Relaxed structures from a DFT study of B substituting for Si at the coincidence interface of B20 CoSi(001) with Ta-terminated WC-type TaN(0001)

They can include metastable forms and reference structures, such as a clean host or a free molecule. Learned potentials proposed many of the starting structures, and made any amorphous part.

A slab (BCo80N63Si79Ta84, net moment 0.5 μB), relaxed in r2SCAN with the first 74 atoms held:
307
Lattice="8.7644 0 0 -4.3822 17.5288 0 0 0 33.45" pbc="T T F"
N 7.292 2.448 13.733
N 1.429 2.474 13.706
N 4.379 2.505 13.719
N -0.018 4.941 13.67
N 2.913 4.954 13.697
N 5.825 4.983 13.695
N -1.473 7.415 13.727
N 1.437 7.44 13.696
N 0.001 9.927 13.716
N 5.828 0.007 13.765
N 4.38 7.473 13.751
N 2.921 9.933 13.775
N 5.842 9.959 13.778
N -1.463 12.439 13.833
N 1.44 12.474 13.785
N 0.008 15.025 13.794
N -1.473 17.503 13.765
N 4.363 17.49 13.776
N 4.381 12.469 13.867
N -2.93 14.991 13.857
N 2.909 14.967 13.851
Ta 2.89 1.722 15.095
Ta 7.297 4.138 15.067
Ta 2.886 6.648 15.109
Ta -1.422 9.074 15.103
Ta 0.023 1.628 15.238
Ta 1.437 4.118 15.25
Ta 4.364 4.226 15.189
Ta 0.008 6.552 15.202
Ta 2.894 11.606 15.223
Ta -1.439 14.159 15.224
Ta -0.01 16.723 15.237
Ta 2.881 16.682 15.194
Ta 5.803 1.726 15.277
Ta 5.821 6.644 15.283
Ta 1.441 9.048 15.258
Ta 4.381 9.159 15.267
Ta 0.008 11.543 15.253
Ta 1.414 14.095 15.29
Ta 5.857 11.592 15.386
Ta 4.412 14.145 15.418
Ta -2.922 16.674 15.365
Co 3.571 2.941 17.19
Co 7.95 3.071 17.195
Co 3.635 7.631 17.232
Co -0.873 7.708 17.216
Si 7.155 0.812 17.318
Si 2.756 5.24 17.264
Si 7.116 5.425 17.272
Si 2.671 0.666 17.35
Si 2.774 9.882 17.358
Si -1.777 9.964 17.398
Co 3.743 12.031 17.443
Co -0.918 12.128 17.419
Co -0.904 16.055 17.429
Co 3.705 16.214 17.409
Si 2.769 14.113 17.507
Si 1.381 12.011 17.594
Si -1.949 14.087 17.613
Si 1.373 16.198 17.593
Si 1.377 7.549 17.685
Si 1.378 2.992 17.815
Si 5.741 3.105 17.772
Co 0.522 5.383 17.993
Co 4.878 5.384 18.036
Si 5.742 7.591 17.963
Co 0.504 9.844 18.002
Co 4.888 0.867 18.053
Co 0.491 0.895 18.177
Co 0.541 14.1 18.211
Si -3.023 16.18 18.212
Co 4.858 9.792 18.264
Si 5.747 11.91 18.281
Co 4.791 14.097 18.467
Ta -0.011 1.605 6.521
Ta 2.911 1.606 6.519
Ta 5.832 1.606 6.52
Ta 1.45 4.12 6.5
Ta 4.372 4.12 6.501
Ta 7.293 4.12 6.5
Ta -0.01 6.638 6.503
Ta 2.912 6.638 6.505
Ta 5.832 6.639 6.506
Ta -1.471 9.15 6.527
Ta 1.452 9.15 6.526
Ta 4.373 9.15 6.531
Ta -0.01 16.633 6.549
Ta -0.009 11.65 6.553
Ta 2.914 11.65 6.557
Ta 5.833 11.65 6.559
Ta -1.471 14.141 6.567
Ta 1.452 14.142 6.565
Ta 4.373 14.141 6.571
Ta -2.932 16.632 6.553
Ta 2.912 16.632 6.551
N 1.449 2.449 7.983
N 4.372 2.449 7.983
N 7.293 2.448 7.983
N -0.011 4.961 7.968
N 2.911 4.962 7.969
N 5.832 4.963 7.97
N -1.471 7.473 7.981
N 1.451 7.473 7.981
N 4.373 7.474 7.984
N -0.009 9.979 8.008
N 2.914 9.98 8.012
N 5.833 9.98 8.014
N -1.471 12.477 8.037
N 1.453 12.477 8.035
N 4.374 12.478 8.041
N -2.932 14.971 8.042
N -0.01 14.971 8.037
N 2.914 14.971 8.04
N -1.472 17.47 8.013
N 1.451 17.47 8.013
N 4.372 17.469 8.015
Ta -0.011 1.618 9.41
Ta 2.91 1.619 9.406
Ta 5.832 1.619 9.409
Ta 1.45 4.126 9.386
Ta 4.371 4.127 9.386
Ta 7.293 4.126 9.384
Ta -0.01 6.635 9.389
Ta 2.912 6.636 9.391
Ta 5.832 6.636 9.394
Ta -1.47 9.142 9.415
Ta 1.452 9.142 9.416
Ta 4.373 9.143 9.423
Ta -0.009 11.644 9.446
Ta -2.932 16.642 9.449
Ta -0.01 16.644 9.441
Ta 2.912 16.643 9.445
Ta 2.914 11.645 9.453
Ta 5.834 11.645 9.458
Ta -1.471 14.144 9.465
Ta 1.452 14.144 9.46
Ta 4.374 14.143 9.473
N 7.291 2.449 10.849
N 1.445 2.458 10.848
N 4.374 2.459 10.848
N -0.008 4.959 10.83
N 2.909 4.96 10.833
N 5.829 4.967 10.833
N -1.474 7.462 10.847
N 1.449 7.468 10.844
N 4.375 7.471 10.854
N -0.005 9.97 10.874
N 2.915 9.971 10.885
N 5.831 9.977 10.888
N -1.473 12.474 10.918
N 1.453 12.477 10.909
N 4.378 12.478 10.93
N -2.933 14.976 10.931
N -0.009 14.978 10.913
N 2.916 14.972 10.923
N -1.475 17.476 10.885
N 1.45 17.483 10.885
N 4.374 17.475 10.892
Ta -0.015 1.62 12.31
Ta 2.909 1.627 12.287
Ta 5.83 1.63 12.315
Ta 1.448 4.129 12.283
Ta 4.371 4.137 12.278
Ta 7.288 4.126 12.259
Ta -0.012 6.624 12.279
Ta 2.912 6.63 12.274
Ta 5.829 6.634 12.3
Ta -1.472 9.127 12.297
Ta 1.456 9.131 12.315
Ta 4.377 9.137 12.333
Ta -0.007 11.636 12.345
Ta 2.91 16.648 12.345
Ta -0.01 16.66 12.341
Ta 2.917 11.637 12.357
Ta 5.835 11.64 12.387
Ta -1.467 14.144 12.375
Ta 1.453 14.145 12.37
Ta 4.375 14.142 12.411
Ta -2.934 16.648 12.371
Co 2.652 4.358 19.347
Co 7.028 4.38 19.321
Si 3.55 2.198 19.436
Si 7.912 2.227 19.431
Si 3.535 6.641 19.415
Si -0.827 6.657 19.398
Co -1.703 8.826 19.433
Co 2.613 8.779 19.385
Co 2.621 17.486 19.428
Si -0.798 11.05 19.538
Co -1.685 17.501 19.516
Si 3.518 11.03 19.58
Co 2.608 13.118 19.563
Si -0.814 15.351 19.624
Si 3.49 15.405 19.645
Co -1.704 13.164 19.663
Si 0.513 4.417 20.173
Si 4.901 4.429 20.191
Si 0.512 8.827 20.217
Si 0.511 0.044 20.338
Si 4.908 0.025 20.285
Co 1.407 2.177 20.322
Co 5.785 2.167 20.29
Co 1.395 6.553 20.294
Co 5.795 6.572 20.284
Si 4.909 8.813 20.31
Co 1.402 10.927 20.435
Si 0.52 13.182 20.384
Co 5.796 10.949 20.454
Si 4.902 13.185 20.496
Co -2.973 15.337 20.513
Co 1.39 15.305 20.484
Co 3.599 3.119 21.573
Co 7.96 3.119 21.562
Si 2.713 5.242 21.617
Si 7.094 5.248 21.611
Co -0.77 7.484 21.579
Co 3.587 7.477 21.586
Si 2.706 0.88 21.698
Si 7.081 0.88 21.683
Si -1.643 9.623 21.704
Si 2.714 9.6 21.712
Co -0.769 11.854 21.733
Co 3.567 11.853 21.727
Co -0.767 16.272 21.731
Co 3.569 16.279 21.723
Si -1.654 14.021 21.826
Si 2.709 14.01 21.807
Si 1.332 3.062 22.448
Si 5.726 3.07 22.442
Co 4.85 0.934 22.542
Co 0.467 5.3 22.489
Co 4.852 5.296 22.497
Si 1.354 7.43 22.464
Si 5.732 7.423 22.463
Co 0.459 0.921 22.569
Co 0.474 9.665 22.577
Co 4.857 9.66 22.583
Si 1.35 11.811 22.58
Si 5.74 11.805 22.593
Si -3.058 16.214 22.588
Si 1.342 16.213 22.586
Co 0.484 14.07 22.662
Co 4.848 14.054 22.67
Co 2.645 4.37 23.776
Co 7.039 4.374 23.777
Co -1.721 8.723 23.816
Co 2.657 8.728 23.843
Co 2.647 0.003 23.856
Co 7.036 0.009 23.862
Si 7.922 2.245 23.881
Si 3.531 2.255 23.867
Si -0.828 6.597 23.875
Si 3.549 6.599 23.872
Co -1.718 13.133 23.933
Co 2.665 13.127 23.928
Si -0.825 10.976 23.966
Si 3.55 10.963 23.961
Si -0.842 15.38 23.99
Si 3.541 15.389 23.991
Si 4.869 0.102 24.674
Co 1.407 2.203 24.709
Co 5.785 2.221 24.69
Si 0.526 4.429 24.676
Si 4.908 4.434 24.671
Co 1.413 6.569 24.698
Co 5.797 6.573 24.698
Si 0.539 8.795 24.722
Si 4.924 8.792 24.727
Si 0.501 0.05 24.763
Co 5.81 10.934 24.779
Co 1.411 10.955 24.782
Si 0.541 13.194 24.781
Si 4.923 13.188 24.803
Co -2.977 15.37 24.806
Co 1.411 15.403 24.857
Co 3.542 3.144 25.972
Co 7.924 3.145 25.976
Co -0.823 7.502 25.988
Co 3.561 7.492 25.99
Co -0.808 11.899 26.073
Co 3.579 11.854 26.058
Co -0.774 16.309 26.059
Co 3.471 16.291 26.093
Si 2.675 5.274 26.248
Si 7.057 5.278 26.247
Si 2.655 0.915 26.321
Si 7.04 0.912 26.275
Si -1.692 9.638 26.314
Si 2.692 9.623 26.285
Si 2.727 13.989 26.262
Si -1.687 14.073 26.341
B 1.244 16.622 26.462
Co 4.866 0.944 26.787
Si 5.686 3.131 26.844
Co 0.487 5.33 26.815
Co 4.871 5.326 26.814
Co 0.466 0.973 26.857
Si 1.301 3.135 26.865
Si 1.322 7.484 26.879
Si 5.703 7.481 26.885
Co 0.502 9.7 26.867
Co 4.886 9.684 26.88
Si 1.34 11.893 26.934
Si 5.713 11.87 26.948
Co 4.89 14.102 26.928
Co 0.528 14.176 26.869
Si -3.079 16.304 26.943

A slab (BCo80N63Si79Ta84, net moment 0.3 μB), relaxed in r2SCAN with the first 74 atoms held:
307
Lattice="8.7644 0 0 -4.3822 17.5288 0 0 0 33.45" pbc="T T F"
N 7.292 2.448 13.733
N 1.429 2.474 13.706
N 4.379 2.505 13.719
N -0.018 4.941 13.67
N 2.913 4.954 13.697
N 5.825 4.983 13.695
N -1.473 7.415 13.727
N 1.437 7.44 13.696
N 0.001 9.927 13.716
N 5.828 0.007 13.765
N 4.38 7.473 13.751
N 2.921 9.933 13.775
N 5.842 9.959 13.778
N -1.463 12.439 13.833
N 1.44 12.474 13.785
N 0.008 15.025 13.794
N -1.473 17.503 13.765
N 4.363 17.49 13.776
N 4.381 12.469 13.867
N -2.93 14.991 13.857
N 2.909 14.967 13.851
Ta 2.89 1.722 15.095
Ta 7.297 4.138 15.067
Ta 2.886 6.648 15.109
Ta -1.422 9.074 15.103
Ta 0.023 1.628 15.238
Ta 1.437 4.118 15.25
Ta 4.364 4.226 15.189
Ta 0.008 6.552 15.202
Ta 2.894 11.606 15.223
Ta -1.439 14.159 15.224
Ta -0.01 16.723 15.237
Ta 2.881 16.682 15.194
Ta 5.803 1.726 15.277
Ta 5.821 6.644 15.283
Ta 1.441 9.048 15.258
Ta 4.381 9.159 15.267
Ta 0.008 11.543 15.253
Ta 1.414 14.095 15.29
Ta 5.857 11.592 15.386
Ta 4.412 14.145 15.418
Ta -2.922 16.674 15.365
Co 3.571 2.941 17.19
Co 7.95 3.071 17.195
Co 3.635 7.631 17.232
Co -0.873 7.708 17.216
Si 7.155 0.812 17.318
Si 2.756 5.24 17.264
Si 7.116 5.425 17.272
Si 2.671 0.666 17.35
Si 2.774 9.882 17.358
Si -1.777 9.964 17.398
Co 3.743 12.031 17.443
Co -0.918 12.128 17.419
Co -0.904 16.055 17.429
Co 3.705 16.214 17.409
Si 2.769 14.113 17.507
Si 1.381 12.011 17.594
Si -1.949 14.087 17.613
Si 1.373 16.198 17.593
Si 1.377 7.549 17.685
Si 1.378 2.992 17.815
Si 5.741 3.105 17.772
Co 0.522 5.383 17.993
Co 4.878 5.384 18.036
Si 5.742 7.591 17.963
Co 0.504 9.844 18.002
Co 4.888 0.867 18.053
Co 0.491 0.895 18.177
Co 0.541 14.1 18.211
Si -3.023 16.18 18.212
Co 4.858 9.792 18.264
Si 5.747 11.91 18.281
Co 4.791 14.097 18.467
Ta -0.011 1.605 6.521
Ta 2.911 1.606 6.519
Ta 5.832 1.606 6.52
Ta 1.45 4.12 6.5
Ta 4.372 4.12 6.501
Ta 7.293 4.12 6.5
Ta -0.01 6.638 6.503
Ta 2.912 6.638 6.505
Ta 5.832 6.639 6.506
Ta 1.452 9.15 6.526
Ta -1.471 9.15 6.527
Ta 4.373 9.15 6.531
Ta -0.01 16.633 6.549
Ta -0.009 11.65 6.553
Ta 2.914 11.65 6.557
Ta 5.833 11.65 6.559
Ta -1.471 14.141 6.567
Ta 1.452 14.141 6.565
Ta 4.373 14.141 6.571
Ta -2.932 16.632 6.553
Ta 2.912 16.632 6.551
N 1.449 2.449 7.983
N 4.372 2.449 7.983
N 7.293 2.448 7.983
N -0.011 4.961 7.968
N 2.911 4.962 7.969
N 5.832 4.963 7.97
N -1.471 7.473 7.981
N 1.451 7.473 7.98
N 4.373 7.474 7.984
N -0.009 9.979 8.008
N 2.914 9.98 8.012
N 5.833 9.98 8.014
N -1.471 12.477 8.037
N 1.453 12.477 8.035
N 4.374 12.478 8.041
N -2.932 14.971 8.042
N -0.01 14.971 8.037
N 2.914 14.971 8.04
N -1.472 17.47 8.013
N 1.451 17.47 8.013
N 4.372 17.469 8.015
Ta -0.011 1.618 9.41
Ta 2.91 1.619 9.406
Ta 5.832 1.619 9.409
Ta 1.45 4.126 9.386
Ta 4.371 4.127 9.386
Ta 7.293 4.126 9.384
Ta -0.01 6.635 9.389
Ta 2.912 6.636 9.391
Ta 5.832 6.636 9.394
Ta -1.47 9.142 9.415
Ta 1.452 9.142 9.416
Ta 4.373 9.143 9.423
Ta -0.009 11.644 9.446
Ta -2.932 16.642 9.449
Ta -0.01 16.644 9.441
Ta 2.912 16.643 9.445
Ta 2.914 11.645 9.453
Ta 5.834 11.645 9.458
Ta -1.471 14.144 9.464
Ta 1.452 14.144 9.46
Ta 4.374 14.143 9.473
N 7.291 2.449 10.849
N 1.445 2.458 10.848
N 4.374 2.459 10.848
N -0.008 4.959 10.83
N 2.909 4.96 10.833
N 5.829 4.967 10.833
N -1.474 7.462 10.847
N 1.449 7.468 10.844
N 4.375 7.471 10.854
N -0.005 9.97 10.874
N 2.915 9.971 10.885
N 5.831 9.977 10.888
N -1.473 12.474 10.918
N 1.453 12.477 10.909
N 4.378 12.478 10.93
N -2.933 14.976 10.931
N -0.009 14.978 10.913
N 2.916 14.972 10.923
N -1.475 17.476 10.885
N 1.45 17.483 10.885
N 4.374 17.475 10.892
Ta -0.015 1.62 12.31
Ta 2.909 1.627 12.287
Ta 5.83 1.63 12.315
Ta 1.448 4.129 12.283
Ta 4.371 4.137 12.278
Ta 7.288 4.126 12.259
Ta -0.012 6.624 12.279
Ta 2.912 6.63 12.274
Ta 5.829 6.634 12.3
Ta -1.472 9.128 12.297
Ta 1.456 9.131 12.315
Ta 4.377 9.137 12.333
Ta -0.007 11.636 12.345
Ta 2.91 16.648 12.345
Ta -0.01 16.66 12.341
Ta 2.917 11.637 12.357
Ta 5.835 11.64 12.387
Ta -1.467 14.144 12.375
Ta 1.453 14.145 12.37
Ta 4.375 14.142 12.411
Ta -2.934 16.648 12.371
Co 2.655 4.357 19.347
Co 7.029 4.38 19.321
Si 3.553 2.198 19.438
Si 7.912 2.227 19.433
Si 3.537 6.64 19.416
Si -0.826 6.658 19.4
Co -1.703 8.826 19.434
Co 2.614 8.778 19.385
Co 2.621 17.489 19.427
Si -0.799 11.049 19.54
Co -1.685 17.503 19.516
Si 3.516 11.028 19.581
Co 2.608 13.116 19.559
Si -0.815 15.35 19.623
Si 3.49 15.408 19.641
Co -1.707 13.162 19.661
Si 0.516 4.419 20.174
Si 4.904 4.429 20.193
Si 0.513 8.826 20.218
Si 0.511 0.045 20.337
Si 4.908 0.028 20.288
Co 1.409 2.177 20.324
Co 5.785 2.166 20.295
Co 1.399 6.554 20.294
Co 5.796 6.573 20.285
Si 4.91 8.813 20.312
Co 1.4 10.926 20.434
Si 0.519 13.178 20.377
Co 5.796 10.947 20.456
Si 4.898 13.182 20.495
Co -2.976 15.337 20.509
Co 1.391 15.309 20.473
Co 3.605 3.117 21.577
Co 7.965 3.121 21.563
Si 2.717 5.241 21.618
Si 7.097 5.249 21.612
Co -0.771 7.485 21.579
Co 3.589 7.476 21.587
Si 2.712 0.882 21.702
Si 7.08 0.882 21.689
Si -1.643 9.623 21.71
Si 2.715 9.601 21.713
Co -0.773 11.856 21.736
Co 3.562 11.852 21.729
Co -0.775 16.274 21.726
Co 3.569 16.282 21.719
Si -1.668 14.018 21.82
Si 2.705 14.011 21.794
Si 1.338 3.065 22.448
Si 5.728 3.064 22.451
Co 0.471 5.301 22.49
Co 4.858 5.295 22.498
Si 1.357 7.433 22.46
Si 5.737 7.426 22.466
Co 0.463 0.926 22.565
Co 4.854 0.928 22.564
Co 0.477 9.668 22.581
Co 4.854 9.659 22.587
Si 1.343 11.801 22.587
Si 5.73 11.799 22.597
Co 0.474 14.069 22.638
Si -3.06 16.214 22.586
Si 1.339 16.224 22.57
Co 4.839 14.049 22.67
Co 2.654 4.367 23.777
Co 7.042 4.374 23.779
Co -1.714 8.728 23.826
Co 2.666 8.734 23.849
Co 2.65 0.002 23.862
Co 7.038 0.009 23.869
Si 3.544 2.247 23.88
Si 7.924 2.247 23.881
Si -0.823 6.601 23.877
Si 3.556 6.599 23.864
Co -1.738 13.127 23.926
Co 2.639 13.126 23.913
Si -0.832 10.973 23.975
Si 3.548 10.972 23.974
Si -0.854 15.386 23.971
Si 3.537 15.381 23.981
Si 0.517 0.062 24.747
Si 4.901 0.067 24.742
Co 1.411 2.212 24.708
Co 5.793 2.215 24.709
Si 0.533 4.434 24.674
Si 4.918 4.433 24.677
Co 1.42 6.574 24.693
Co 5.807 6.573 24.7
Si 0.545 8.799 24.708
Si 4.934 8.798 24.734
Si 0.489 13.224 24.734
Co 1.409 10.999 24.835
Co 5.799 10.95 24.794
Si 4.887 13.165 24.813
Co -2.98 15.345 24.801
Co 1.405 15.361 24.769
Co 3.554 3.147 25.976
Co 7.936 3.151 25.978
Co -0.81 7.517 25.993
Co 3.577 7.475 25.982
Co -0.758 11.879 26.085
Co 3.475 11.866 26.093
Co -0.843 16.297 26.055
Co 3.536 16.294 26.061
Si 2.68 5.271 26.247
Si 2.725 9.588 26.22
Si 2.675 0.924 26.282
Si 7.057 0.925 26.276
Si 7.063 5.284 26.257
Si -1.691 9.651 26.324
Si 2.651 14.018 26.338
Si -1.719 14.031 26.373
B 1.273 12.198 26.485
Co 0.493 5.339 26.811
Co 4.877 5.329 26.817
Co 0.53 9.763 26.82
Co 0.481 14.062 26.83
Co 0.487 0.98 26.857
Co 4.871 0.977 26.856
Si 1.313 3.145 26.866
Si 5.697 3.141 26.868
Si 1.334 7.493 26.868
Si 5.714 7.481 26.891
Co 4.887 9.684 26.897
Co 4.846 14.096 26.913
Si -3.084 16.291 26.934
Si 1.298 16.279 26.914
Si 5.675 11.874 26.955

A slab (BCo80N63Si79Ta84, net moment 0.9 μB), relaxed in r2SCAN with the first 74 atoms held:
307
Lattice="8.7644 0 0 -4.3822 17.5288 0 0 0 33.45" pbc="T T F"
N 7.292 2.448 13.733
N 1.429 2.474 13.706
N 4.379 2.505 13.719
N -0.018 4.941 13.67
N 2.913 4.954 13.697
N 5.825 4.983 13.695
N -1.473 7.415 13.727
N 1.437 7.44 13.696
N 0.001 9.927 13.716
N 5.828 0.007 13.765
N 4.38 7.473 13.751
N 2.921 9.933 13.775
N 5.842 9.959 13.778
N -1.463 12.439 13.833
N 1.44 12.474 13.785
N 0.008 15.025 13.794
N -1.473 17.503 13.765
N 4.363 17.49 13.776
N 4.381 12.469 13.867
N -2.93 14.991 13.857
N 2.909 14.967 13.851
Ta 2.89 1.722 15.095
Ta 7.297 4.138 15.067
Ta 2.886 6.648 15.109
Ta -1.422 9.074 15.103
Ta 0.023 1.628 15.238
Ta 1.437 4.118 15.25
Ta 4.364 4.226 15.189
Ta 0.008 6.552 15.202
Ta 2.894 11.606 15.223
Ta -1.439 14.159 15.224
Ta -0.01 16.723 15.237
Ta 2.881 16.682 15.194
Ta 5.803 1.726 15.277
Ta 5.821 6.644 15.283
Ta 1.441 9.048 15.258
Ta 4.381 9.159 15.267
Ta 0.008 11.543 15.253
Ta 1.414 14.095 15.29
Ta 5.857 11.592 15.386
Ta 4.412 14.145 15.418
Ta -2.922 16.674 15.365
Co 3.571 2.941 17.19
Co 7.95 3.071 17.195
Co 3.635 7.631 17.232
Co -0.873 7.708 17.216
Si 7.155 0.812 17.318
Si 2.756 5.24 17.264
Si 7.116 5.425 17.272
Si 2.671 0.666 17.35
Si 2.774 9.882 17.358
Si -1.777 9.964 17.398
Co 3.743 12.031 17.443
Co -0.918 12.128 17.419
Co -0.904 16.055 17.429
Co 3.705 16.214 17.409
Si 2.769 14.113 17.507
Si 1.381 12.011 17.594
Si -1.949 14.087 17.613
Si 1.373 16.198 17.593
Si 1.377 7.549 17.685
Si 1.378 2.992 17.815
Si 5.741 3.105 17.772
Co 0.522 5.383 17.993
Co 4.878 5.384 18.036
Si 5.742 7.591 17.963
Co 0.504 9.844 18.002
Co 4.888 0.867 18.053
Co 0.491 0.895 18.177
Co 0.541 14.1 18.211
Si -3.023 16.18 18.212
Co 4.858 9.792 18.264
Si 5.747 11.91 18.281
Co 4.791 14.097 18.467
Ta -0.011 1.605 6.521
Ta 2.911 1.606 6.519
Ta 5.832 1.606 6.52
Ta 1.45 4.12 6.5
Ta 4.372 4.12 6.501
Ta 7.293 4.12 6.5
Ta -0.01 6.638 6.503
Ta 2.912 6.638 6.505
Ta 5.832 6.638 6.506
Ta -1.471 9.15 6.527
Ta 1.452 9.15 6.526
Ta 4.373 9.15 6.531
Ta -0.01 16.633 6.549
Ta -0.009 11.65 6.553
Ta 2.914 11.65 6.557
Ta 5.833 11.65 6.559
Ta -1.471 14.141 6.567
Ta 1.452 14.141 6.565
Ta 4.373 14.141 6.571
Ta -2.932 16.632 6.553
Ta 2.912 16.632 6.551
N 1.449 2.449 7.983
N 4.372 2.449 7.983
N 7.293 2.448 7.983
N -0.011 4.961 7.968
N 2.911 4.962 7.969
N 5.832 4.962 7.97
N -1.471 7.473 7.981
N 1.451 7.473 7.98
N 4.373 7.474 7.984
N -0.009 9.979 8.008
N 2.914 9.98 8.012
N 5.833 9.98 8.014
N -1.471 12.477 8.037
N 1.453 12.477 8.035
N 4.374 12.478 8.041
N -2.932 14.971 8.042
N -0.01 14.971 8.037
N 2.914 14.971 8.04
N -1.472 17.47 8.013
N 1.451 17.47 8.013
N 4.372 17.469 8.015
Ta -0.011 1.618 9.41
Ta 2.91 1.619 9.406
Ta 5.832 1.619 9.409
Ta 1.45 4.126 9.386
Ta 4.371 4.127 9.386
Ta 7.293 4.126 9.384
Ta -0.01 6.635 9.389
Ta 2.912 6.636 9.391
Ta 5.832 6.636 9.394
Ta -1.47 9.142 9.415
Ta 1.452 9.142 9.416
Ta 4.373 9.143 9.423
Ta -0.009 11.644 9.446
Ta -2.932 16.642 9.449
Ta -0.01 16.644 9.441
Ta 2.912 16.643 9.445
Ta 2.914 11.645 9.453
Ta 5.834 11.645 9.458
Ta -1.471 14.144 9.464
Ta 1.452 14.144 9.46
Ta 4.374 14.143 9.473
N 7.291 2.449 10.849
N 1.445 2.458 10.848
N 4.374 2.459 10.848
N -0.008 4.959 10.83
N 2.909 4.96 10.833
N 5.829 4.967 10.833
N -1.474 7.462 10.847
N 1.449 7.468 10.844
N 4.375 7.471 10.854
N -0.005 9.97 10.873
N 2.915 9.971 10.885
N 5.831 9.977 10.888
N -1.473 12.474 10.918
N 1.454 12.477 10.909
N 4.378 12.478 10.93
N -2.933 14.976 10.931
N -0.009 14.978 10.913
N 2.916 14.972 10.923
N -1.475 17.476 10.885
N 1.45 17.483 10.885
N 4.374 17.475 10.892
Ta -0.015 1.62 12.31
Ta 2.909 1.627 12.287
Ta 5.83 1.63 12.315
Ta 1.448 4.129 12.283
Ta 4.371 4.137 12.278
Ta 7.288 4.126 12.259
Ta -0.012 6.624 12.279
Ta 2.912 6.63 12.274
Ta 5.829 6.634 12.3
Ta -1.472 9.127 12.297
Ta 1.456 9.131 12.315
Ta 4.377 9.137 12.333
Ta -0.007 11.636 12.345
Ta 2.91 16.648 12.345
Ta -0.01 16.66 12.341
Ta 2.917 11.637 12.357
Ta 5.835 11.64 12.387
Ta -1.467 14.144 12.375
Ta 1.453 14.145 12.37
Ta 4.375 14.142 12.411
Ta -2.934 16.648 12.371
Co 2.654 4.362 19.349
Co 7.028 4.38 19.322
Si 3.554 2.199 19.438
Si 7.912 2.227 19.433
Si 3.535 6.641 19.421
Si -0.829 6.658 19.401
Co -1.709 8.828 19.434
Co 2.608 8.778 19.387
Co 2.622 17.489 19.427
Si -0.793 11.049 19.537
Co -1.683 17.501 19.516
Si 3.505 11.026 19.581
Co 2.607 13.113 19.559
Si -0.809 15.35 19.623
Si 3.49 15.407 19.64
Co -1.704 13.156 19.664
Si 0.514 4.419 20.173
Si 4.903 4.429 20.193
Si 0.505 8.834 20.22
Si 0.514 0.045 20.336
Si 4.91 0.024 20.288
Co 1.413 2.176 20.323
Co 5.785 2.165 20.296
Co 1.39 6.56 20.307
Co 5.797 6.574 20.291
Si 4.907 8.808 20.31
Co 5.801 10.944 20.441
Si 0.523 13.177 20.381
Co 1.39 10.918 20.454
Si 4.898 13.182 20.491
Co -2.969 15.334 20.507
Co 1.395 15.303 20.478
Co 3.606 3.118 21.578
Co 7.965 3.118 21.562
Si 2.715 5.244 21.621
Si 7.093 5.245 21.612
Co -0.762 7.505 21.593
Co 3.577 7.486 21.593
Si 2.717 0.879 21.701
Si 7.083 0.878 21.689
Si -1.645 9.644 21.717
Si 2.697 9.605 21.728
Co 3.57 11.848 21.727
Co -0.77 11.855 21.734
Co -0.768 16.268 21.728
Co 3.575 16.281 21.716
Si -1.654 14.013 21.822
Si 2.714 14.006 21.793
Si 1.338 3.062 22.447
Si 5.728 3.062 22.451
Co 0.468 5.305 22.487
Co 4.85 5.295 22.501
Si 1.344 7.448 22.479
Si 5.728 7.42 22.465
Co 0.466 0.921 22.564
Co 4.858 0.922 22.565
Co 4.861 9.657 22.581
Si 1.329 11.802 22.6
Si 5.753 11.787 22.578
Si -3.049 16.214 22.579
Si 1.347 16.214 22.574
Co 0.406 9.728 22.655
Co 4.855 14.044 22.66
Co 0.486 14.056 22.66
Co 2.652 4.366 23.776
Co 7.042 4.371 23.777
Co -1.726 8.728 23.805
Co 2.643 8.74 23.849
Si 3.548 2.244 23.88
Si 7.927 2.243 23.879
Si -0.828 6.597 23.875
Si 3.547 6.603 23.873
Co -1.688 13.057 23.903
Co 2.659 13.118 23.909
Co -1.72 17.523 23.86
Co 2.66 17.526 23.871
B -0.879 11.038 23.968
Si 3.557 10.958 23.958
Si -0.834 15.369 23.97
Si 3.553 15.378 23.973
Si 0.526 0.058 24.742
Si 4.912 0.062 24.743
Co 1.415 2.21 24.704
Co 5.798 2.21 24.707
Si 0.531 4.432 24.675
Si 4.918 4.43 24.676
Co 1.414 6.57 24.698
Co 5.799 6.572 24.695
Si 0.511 8.822 24.728
Si 4.927 8.792 24.718
Co 5.895 10.91 24.716
Co 1.412 10.939 24.776
Si 0.538 13.16 24.771
Si 4.94 13.16 24.77
Co -2.961 15.345 24.781
Co 1.424 15.332 24.786
Co -0.817 11.815 25.949
Co 3.555 3.145 25.974
Co 7.936 3.143 25.976
Co -0.819 7.492 25.981
Co 3.565 7.496 25.987
Co 3.572 11.868 26.04
Co -0.821 16.285 26.045
Co 3.552 16.285 26.058
Si 7.062 5.275 26.248
Si 2.682 0.917 26.276
Si 7.063 0.916 26.278
Si 2.68 5.278 26.25
Si -1.678 9.62 26.264
Si 2.695 9.632 26.287
Si -1.675 14.001 26.272
Si 2.693 14.022 26.323
Co 0.494 0.973 26.849
Co 0.493 5.329 26.814
Co 4.877 5.33 26.814
Co 4.876 0.974 26.853
Si 1.315 3.139 26.863
Si 5.697 3.139 26.867
Si 1.325 7.484 26.874
Si 5.71 7.484 26.88
Co 0.505 9.687 26.869
Co 4.896 9.687 26.856
Si 1.315 11.872 26.914
Si 5.727 11.853 26.894
Co 0.497 14.08 26.891
Co 4.9 14.087 26.881
Si -3.059 16.289 26.917
Si 1.313 16.282 26.933
